Relaxed structures from a DFT study of the aqueous equilibrium [Sr(H2O)9]²⁺ + C2H4NO2⁻ ⇌ [Sr(C2H4NO2)(H2O)7]⁺ + 2 H2O; ligand, in any protonation state: glycinate

They can include metastable forms and fragments. Learned potentials proposed many of the starting structures.

A dissolved species (2 C, 18 H, 1 N, 9 O and 1 Sr atoms, charge +1, singlet), relaxed in B3LYP-D4 in a continuum of water:
31
pbc="F F F"
Sr -0.564 0.464 -0.701
N 2.407 -1.629 1.689
C 1.388 -1.67 2.742
C -0.012 -1.36 2.216
O -0.238 -1.515 0.978
O -0.875 -0.958 3.041
H 2.301 -2.425 1.056
H 3.335 -1.718 2.106
H 1.635 -0.922 3.51
H 1.329 -2.649 3.257
O 0.231 0.966 -3.114
O -0.022 2.994 -0.365
O 1.79 0.667 0.361
O -2.104 0.836 1.372
O -2.597 1.844 -1.667
O 0.72 -1.795 -1.532
O -2.337 -1.228 -1.604
H 0.368 1.845 -3.5
H 0.766 0.363 -3.653
H 0.84 3.349 -0.101
H -0.495 3.737 -0.767
H 2.563 1.124 0
H 2.136 -0.171 0.813
H -2.226 1.695 1.804
H -1.805 0.216 2.084
H -3.123 2.419 -1.09
H -2.558 2.312 -2.515
H 0.659 -2.038 -0.584
H 1.669 -1.744 -1.721
H -2.09 -2.085 -1.984
H -3.089 -0.922 -2.134

A dissolved species (2 C, 16 H, 1 N, 8 O and 1 Sr atoms, charge +1, singlet), relaxed in B3LYP-D4 in a continuum of water:
28
pbc="F F F"
Sr -0.002 -0.567 -0.086
N -0.253 2.088 -0.605
C 0.063 2.882 0.585
C -0.348 2.2 1.898
O -0.601 0.956 1.869
O -0.381 2.914 2.93
H 0.269 2.443 -1.408
H -1.241 2.2 -0.846
H 1.156 3.018 0.64
H -0.379 3.893 0.569
O 2.41 0.401 0.339
O -0.208 -3.082 -0.864
O -2.066 -0.556 -1.705
O 1.257 -2.091 1.638
O 1.113 -0.569 -2.461
O -2.093 -1.375 1.348
H 3.206 -0.138 0.215
H 2.652 1.282 0.014
H -0.608 -3.328 -1.712
H 0.516 -3.715 -0.737
H -2.967 -0.572 -1.346
H -2.113 0.042 -2.467
H 0.843 -2.896 1.984
H 1.72 -1.704 2.397
H 0.691 -0.994 -3.224
H 1.529 0.23 -2.82
H -2.149 -2.237 1.787
H -2.015 -0.725 2.067

A dissolved species (2 C, 14 H, 1 N, 7 O and 1 Sr atoms, charge +1, singlet), relaxed in B3LYP-D4 in a continuum of water:
25
pbc="F F F"
Sr -0.94 -0.285 -0.003
N 3.26 0.702 0.254
C 2.648 1.839 -0.461
C 1.218 1.448 -0.829
O 0.246 2.057 -0.293
O 1.053 0.43 -1.566
H 3.582 -0.003 -0.412
H 4.088 1.016 0.763
H 2.627 2.71 0.206
H 3.198 2.114 -1.379
O -2.398 1.19 1.495
O 1.131 -0.491 1.528
O -0.535 -2.468 -1.288
O -2.149 -2.008 1.46
O -2.771 0.064 -1.759
H 1.994 -0.106 1.171
H -2.628 -1.834 2.284
H -0.012 -2.501 -2.104
H -3.361 0.832 -1.811
H -2.392 2.159 1.471
H -2.769 -0.317 -2.651
H -2.051 -2.972 1.418
H -3.254 0.948 1.881
H 1.371 -1.314 1.979
H -1.156 -3.211 -1.354

A dissolved species (2 C, 18 H, 1 N, 9 O and 1 Sr atoms, charge +1, singlet), relaxed in B3LYP-D4 in a continuum of water:
31
pbc="F F F"
Sr -0.329 0.817 -0.535
N 0.152 -2.97 1.551
C 1.462 -2.462 1.965
C 1.593 -0.953 1.769
O 0.533 -0.262 1.688
O 2.753 -0.467 1.689
H -0.575 -2.654 2.196
H 0.149 -3.99 1.594
H 2.244 -2.952 1.367
H 1.697 -2.669 3.028
O 0.776 0.575 -2.908
O -0.731 2.731 1.223
O 2.193 1.435 -0.206
O -2.132 -0.075 1.279
O -0.642 3.131 -1.726
O -0.224 -1.747 -0.853
O -2.422 0.453 -2.039
H 1.564 1.092 -3.137
H 0.236 0.575 -3.714
H -0.658 2.51 2.165
H -0.262 3.575 1.131
H 2.839 1.392 -0.926
H 2.544 0.84 0.505
H -1.346 -0.45 1.732
H -2.688 -0.837 1.059
H -0.682 3.217 -2.691
H -1.211 3.839 -1.386
H -0.156 -2.295 -0.004
H -0.678 -2.298 -1.505
H -3.044 -0.281 -1.922
H -2.956 1.183 -2.39

A dissolved species (2 C, 20 H, 1 N, 10 O and 1 Sr atoms, charge +1, singlet), relaxed in B3LYP-D4 in a continuum of water:
34
pbc="F F F"
Sr -0.263 0.201 0.802
N 1.153 0.754 -3.248
C 1.011 -0.702 -3.233
C -0.111 -1.194 -2.321
O -0.248 -2.44 -2.19
O -0.823 -0.334 -1.721
H 1.969 1.011 -3.806
H 0.347 1.183 -3.71
H 0.834 -1.139 -4.234
H 1.946 -1.15 -2.86
O -2.916 -0.299 -0.034
O -0.76 -2.433 0.526
O 2.094 -0.962 0.219
O 1.22 1.802 -0.712
O -1.849 0.209 2.898
O 1.082 1.811 2.389
O -1.619 2.43 0.414
O 0.923 -1.222 2.785
H -3.26 -1.15 0.274
H -2.396 -0.512 -0.842
H -0.652 -2.6 -0.443
H -0.14 -3.041 0.955
H 2.161 -1.514 1.017
H 2.206 -1.572 -0.525
H 0.93 2.722 -0.79
H 1.212 1.445 -1.659
H -2.707 0.658 2.867
H -1.509 0.381 3.789
H 1.325 2.692 2.063
H 0.827 1.951 3.314
H -2.528 2.509 0.744
H -1.221 3.299 0.573
H 1.29 -0.786 3.569
H 0.473 -2.01 3.126

A dissolved species (2 C, 14 H, 1 N, 7 O and 1 Sr atoms, charge +1, singlet), relaxed in B3LYP-D4 in a continuum of water:
25
pbc="F F F"
Sr -0.636 0.057 0.044
N 1.839 -1.009 -0.06
C 2.84 0.043 0.151
C 2.382 1.128 1.137
O 3.264 1.882 1.613
O 1.138 1.22 1.384
H 1.88 -1.685 0.707
H 2.061 -1.535 -0.906
H 3.817 -0.342 0.487
H 3.016 0.559 -0.809
O -2.874 0.461 -1.206
O -0.966 -2.032 -1.451
O -1.95 1.763 1.477
O 0.308 1.505 -1.869
O -1.383 -1.58 1.885
H -3.12 0.081 -2.064
H -3.414 1.262 -1.12
H -0.336 -2.768 -1.493
H -1.823 -2.416 -1.692
H -2.911 1.813 1.597
H -1.572 2.216 2.247
H -0.095 1.654 -2.738
H 1.261 1.621 -2.006
H -1.463 -1.354 2.824
H -1.266 -2.542 1.864

A dissolved species (2 C, 18 H, 1 N, 9 O and 1 Sr atoms, charge +1, singlet), relaxed in B3LYP-D4 in a continuum of water:
31
pbc="F F F"
Sr -0.011 -0.075 0.428
N 0.464 1.472 -1.766
C -0.077 0.87 -2.987
C -1.393 0.114 -2.759
O -1.72 -0.152 -1.562
O -2.05 -0.219 -3.776
H -0.031 2.342 -1.559
H 1.44 1.735 -1.914
H -0.237 1.595 -3.804
H 0.645 0.126 -3.364
O -2.321 -1.451 0.716
O 0.796 -2.095 1.965
O 0.533 -2.133 -1.175
O 1.351 1.855 1.581
O -0.926 0.28 2.981
O -1.75 1.936 0.84
O 2.632 -0.319 -0.002
H -2.502 -1.28 -0.231
H -2.336 -2.415 0.813
H 0.789 -1.992 2.929
H 1.616 -2.574 1.771
H 0.962 -2.937 -0.844
H -0.192 -2.451 -1.736
H 1.045 2.426 2.301
H 2.317 1.933 1.582
H -1.577 -0.35 3.327
H -0.299 0.414 3.708
H -1.547 2.844 0.572
H -1.738 1.945 1.812
H 3.257 -0.386 0.736
H 2.861 -1.057 -0.587

A dissolved species (2 C, 16 H, 1 N, 8 O and 1 Sr atoms, charge +1, singlet), relaxed in B3LYP-D4 in a continuum of water:
28
pbc="F F F"
Sr -0.501 0.675 -0.689
N 1.034 -3.046 2.66
C 2.16 -2.236 2.226
C 1.893 -1.146 1.179
O 0.716 -0.981 0.75
O 2.892 -0.465 0.802
H 0.617 -3.53 1.864
H 0.299 -2.453 3.049
H 2.613 -1.732 3.096
H 2.949 -2.887 1.813
O -0.012 -0.365 -2.991
O -2.106 -1.34 -0.417
O -2.827 1.361 -1.615
O -1.103 1.586 1.646
O -0.447 3.215 -1.199
O 1.996 1.269 -0.986
H 0.758 -0.159 -3.544
H -1.21 3.813 -1.166
H 2.361 2.154 -0.84
H -1.224 1.026 2.429
H -1.807 -2.208 -0.105
H -3.013 2.166 -2.123
H -1.657 2.366 1.803
H -3.561 0.759 -1.815
H 0.324 3.778 -1.03
H 2.441 0.668 -0.315
H -0.653 -0.779 -3.589
H -2.933 -1.51 -0.894

A dissolved species (2 C, 16 H, 1 N, 8 O and 1 Sr atoms, charge +1, singlet), relaxed in B3LYP-D4 in a continuum of water:
28
pbc="F F F"
Sr 0.034 -1.053 -0.17
N -0.958 2.765 0.728
C 0.037 3.205 -0.271
C 0.325 2.107 -1.296
O -0.473 1.126 -1.346
O 1.352 2.239 -2.007
H -1.862 2.57 0.286
H -0.602 1.8 1.251
H 0.968 3.463 0.252
H -0.318 4.104 -0.798
O -1.155 -1.825 2.106
O -2.322 -1.407 -1.164
O 2.004 -2.144 1.101
O 2.068 -0.437 -1.665
O -0.137 0.58 1.767
O 0.084 -3.436 -1.174
H -0.926 -0.867 2.274
H 1.995 0.506 -1.943
H 0.839 -4.04 -1.103
H 1.954 -2.5 2.002
H 0.603 0.767 2.363
H -2.921 -0.673 -1.372
H 3.001 -0.58 -1.447
H -0.405 -3.731 -1.958
H 2.947 -1.98 0.943
H -2.118 -1.891 2.193
H -1.113 3.496 1.43
H -2.9 -2.165 -0.983

A dissolved species (2 C, 18 H, 1 N, 9 O and 1 Sr atoms, charge +1, singlet), relaxed in B3LYP-D4 in a continuum of water:
31
pbc="F F F"
Sr -0.377 0.562 -0.019
N 2.067 -0.686 0.14
C 2.114 -2.041 -0.428
C 1.242 -3.022 0.364
O 0.574 -3.871 -0.29
O 1.238 -2.917 1.624
H 2.407 -0.714 1.104
H 2.726 -0.092 -0.368
H 3.137 -2.467 -0.436
H 1.767 -2.009 -1.47
O -2.97 0.348 0.453
O -1.261 -1.751 -0.963
O 0.343 0.378 -2.534
O 1.469 2.413 -0.294
O -1.547 2.572 -1.249
O -0.47 -0.846 2.204
O -0.724 2.254 1.962
H -3.268 -0.243 1.162
H -3.516 1.143 0.548
H -0.745 -2.579 -0.869
H -2.156 -1.981 -0.67
H -0.125 -0.185 -3.168
H 0.665 1.131 -3.052
H 1.245 3.356 -0.259
H 2.346 2.35 0.115
H -2.399 2.934 -0.96
H -1.589 2.577 -2.218
H 0.161 -1.603 2.149
H -0.263 -0.395 3.036
H -1.495 2.177 2.544
H -0.595 3.207 1.84

A dissolved species with 12 outer waters (2 C, 42 H, 1 N, 21 O and 1 Sr atoms, charge +1, singlet), relaxed in B3LYP-D4 in a continuum of water:
67
pbc="F F F"
Sr 0.037 0.217 0.35
N 2.175 -2.149 3.154
C 0.917 -2.32 3.884
C -0.303 -1.926 3.052
O -0.169 -1.837 1.799
O -1.384 -1.707 3.668
H 2.236 -2.815 2.379
H 2.962 -2.349 3.774
H 0.933 -1.69 4.786
H 0.748 -3.359 4.226
O 1.815 1.309 -1.381
O 0.304 2.868 0.863
O 2.166 0.268 1.938
O -1.853 0.54 2.061
O -1.835 1.596 -0.992
O 1.805 -1.545 -0.811
O -1.253 -1.426 -1.325
H 1.594 2.246 -1.587
H 1.747 0.839 -2.231
H 0.941 3.011 1.606
H 0.657 3.333 0.082
H 2.951 0.279 1.35
H 2.217 -0.624 2.43
H -2.517 1.219 2.32
H -1.921 -0.202 2.701
H -2.054 2.463 -0.591
H -1.478 1.775 -1.897
H 1.859 -2.445 -0.403
H 2.693 -1.161 -0.676
H -0.8 -1.361 -2.188
H -2.175 -1.106 -1.479
O 3.989 0.231 -0.182
H 3.388 0.82 -0.696
H 4.894 0.496 -0.399
O -3.734 -0.275 -1.425
H -4.156 -0.139 -2.287
H -3.191 0.539 -1.268
O 0.794 -0.758 -3.237
H 1.268 -1.202 -2.492
H 1.118 -1.177 -4.048
O -0.156 -5.098 1.323
H -0.823 -4.708 0.702
H -0.204 -6.055 1.181
O -0.64 1.82 -3.422
H -0.164 0.966 -3.45
H -1.244 1.831 -4.202
O 2.141 -3.943 0.444
H 2.636 -4.595 -0.073
H 1.323 -4.414 0.75
O -2.392 1.951 -5.533
H -2.985 1.184 -5.582
H -1.961 1.979 -6.402
O 1.948 2.739 3.024
H 2.812 3.177 3.022
H 2.126 1.806 2.738
O -2.214 3.833 0.645
H -1.27 3.626 0.864
H -2.235 4.77 0.398
O -1.932 -3.926 -0.376
H -1.624 -3.063 -0.745
H -2.146 -4.469 -1.149
O -3.673 2.563 2.563
H -3.555 2.987 3.426
H -3.213 3.155 1.92
O 0.705 3.747 -1.908
H 1.182 4.419 -2.416
H 0.171 3.242 -2.563
